Relaxed structures: Pm-3m SrTiO3(110) on Fddd Sc2Se3(001)

2 cells of SrTiO3(110) on 1 of Sc2Se3(001), with [1-1-1] along [110]; the film is strained by −1.5% and −1.8% in the plane and +1.1% along its normal. The learned potential PET-MAD placed the film on the substrate, for up to three pairs of terminations. DFT then relaxed up to 6 Å on each side of the interface, with the rest of the substrate held and the rest of the film rigid, and the same atoms of each slab alone.

The interface (42 O, 16 Sc, 24 Se, 14 Sr and 14 Ti atoms), relaxed in r2SCAN+rVV10:
110
Lattice="6.6451 0 0 2.197 6.2713 0 0 0 56" pbc="T T F"
Se 2.344 1.654 7.228
Se 6.494 4.615 7.225
Sc 4.418 3.141 7.599
Sc 3.322 0.005 9.094
Sc 7.741 3.138 9.084
Se 5.552 1.521 9.233
Se 3.286 4.755 9.236
Se 2.226 1.606 11.043
Se 6.619 4.666 11.043
Sc 4.42 3.136 11.136
Se 5.53 1.603 13.015
Sc 1.099 3.136 12.992
Se 3.312 4.668 13.015
Sc 0 0 14.875
Se 2.2 1.583 14.902
Sc 4.421 3.136 14.929
Se 6.643 4.688 14.902
Se 5.566 1.554 16.789
Sc 1.099 3.136 16.812
Se 3.276 4.718 16.789
Sc 0 0 18.743
Se 2.178 1.582 18.766
Se 6.664 4.689 18.766
Sc 3.322 0 20.626
Se 5.544 1.552 20.653
Sc 1.099 3.136 20.68
Se 3.298 4.719 20.653
Se 2.213 1.532 22.54
Se 6.629 4.739 22.54
Sc 0 0 22.563
Sc 3.323 0.001 24.444
Se 5.521 1.53 24.514
Se 3.321 4.745 24.516
Se 2.188 1.625 26.326
Se 6.655 4.651 26.328
Sc 6.643 0.004 26.436
Sc 4.423 3.136 26.419
Sc 5.496 6.258 28.027
Se 5.497 1.558 28.294
Se 3.342 4.717 28.294
O 3.379 0.049 29.938
O 1.164 3.193 29.94
Ti 6.656 2.373 30.919
O 0.873 0.613 30.966
Sr 3.218 2.3 30.975
O 5.282 3.771 30.972
Sr 7.645 5.424 30.981
Ti 4.341 5.444 31.087
O 3.018 4.507 32.217
O 5.222 1.358 32.259
O 7.445 2.931 32.536
O 5.205 6.06 32.546
Sr 0.947 0.695 33.8
Ti 4.314 0.714 33.751
O 3.141 2.242 33.762
Ti 2.045 3.816 33.764
Sr 5.38 3.812 33.798
O 7.566 5.371 33.759
O 5.412 1.491 35.109
O 3.182 4.624 35.097
O 7.624 3.062 35.218
O 5.396 6.194 35.223
O 0.957 0.689 36.552
Sr 3.168 2.257 36.552
Ti 6.49 2.257 36.552
O 5.378 3.825 36.552
Ti 4.266 5.393 36.552
Sr 7.589 5.393 36.552
O 5.385 1.473 37.947
O 7.595 3.041 37.947
O 3.161 4.609 37.947
O 5.372 6.176 37.947
Sr 0.957 0.689 39.343
Ti 4.28 0.689 39.343
O 3.168 2.257 39.343
Ti 2.056 3.825 39.343
Sr 5.378 3.825 39.343
O 7.589 5.393 39.343
O 5.385 1.473 40.738
O 7.595 3.041 40.738
O 3.161 4.609 40.738
O 5.372 6.176 40.738
O 0.957 0.689 42.133
Sr 3.168 2.257 42.133
Ti 6.49 2.257 42.133
O 5.378 3.825 42.133
Ti 4.266 5.393 42.133
Sr 7.589 5.393 42.133
O 5.385 1.473 43.528
O 7.595 3.041 43.528
O 3.161 4.609 43.528
O 5.372 6.176 43.528
Sr 0.979 0.706 44.883
Ti 4.329 0.727 44.935
O 3.153 2.247 44.925
Sr 5.4 3.841 44.883
Ti 2.105 3.863 44.935
O 7.574 5.383 44.925
O 7.473 2.952 46.199
O 5.249 6.088 46.199
O 5.279 1.4 46.406
O 3.055 4.536 46.406
Sr 3.227 2.302 47.665
Sr 7.648 5.438 47.665
Ti 6.708 2.412 47.757
Ti 4.484 5.548 47.757
O 0.821 0.593 47.918
O 5.242 3.729 47.918
O 3.438 0.094 48.781
O 1.214 3.23 48.781

The strained slab of Pm-3m SrTiO3(110) alone (42 O, 14 Sr and 14 Ti atoms), relaxed in r2SCAN+rVV10:
70
Lattice="6.6451 0 0 2.197 6.2713 0 0 0 32" pbc="T T F"
O 3.402 0.069 6.578
O 1.179 3.205 6.578
O 0.794 0.577 7.447
O 5.215 3.712 7.446
Ti 6.672 2.389 7.6
Ti 4.448 5.524 7.6
Sr 3.196 2.279 7.661
Sr 7.617 5.415 7.662
O 5.244 1.376 8.914
O 3.02 4.511 8.913
O 7.435 2.93 9.164
O 5.212 6.065 9.164
Ti 4.309 0.714 10.4
O 3.123 2.228 10.407
Ti 2.085 3.85 10.4
O 7.545 5.364 10.407
Sr 0.955 0.691 10.455
Sr 5.376 3.827 10.456
O 5.393 1.482 11.764
O 3.169 4.617 11.764
O 7.604 3.049 11.857
O 5.38 6.185 11.857
O 0.958 0.692 13.203
Sr 3.168 2.26 13.203
Ti 6.491 2.26 13.203
O 5.379 3.828 13.203
Ti 4.267 5.396 13.203
Sr 7.589 5.396 13.203
O 5.386 1.476 14.598
O 7.596 3.044 14.598
O 3.162 4.612 14.598
O 5.372 6.18 14.598
Sr 0.958 0.692 15.993
Ti 4.28 0.692 15.993
O 3.168 2.26 15.993
Ti 2.056 3.828 15.993
Sr 5.379 3.828 15.993
O 7.589 5.396 15.993
O 5.386 1.476 17.388
O 7.596 3.044 17.388
O 3.162 4.612 17.388
O 5.372 6.18 17.388
O 0.958 0.692 18.783
Sr 3.168 2.26 18.783
Ti 6.491 2.26 18.783
O 5.379 3.828 18.783
Ti 4.267 5.396 18.783
Sr 7.589 5.396 18.783
O 5.386 1.476 20.178
O 7.596 3.044 20.178
O 3.162 4.612 20.178
O 5.372 6.18 20.178
Sr 0.98 0.709 21.533
Sr 5.401 3.844 21.533
Ti 4.33 0.73 21.586
O 3.153 2.25 21.575
Ti 2.106 3.866 21.586
O 7.574 5.386 21.575
O 7.473 2.955 22.849
O 5.25 6.091 22.849
O 5.28 1.403 23.056
O 3.056 4.539 23.056
Sr 3.228 2.305 24.316
Sr 7.649 5.441 24.316
Ti 6.709 2.415 24.408
Ti 4.485 5.551 24.408
O 0.821 0.596 24.569
O 5.242 3.732 24.569
O 3.439 0.097 25.431
O 1.215 3.233 25.431
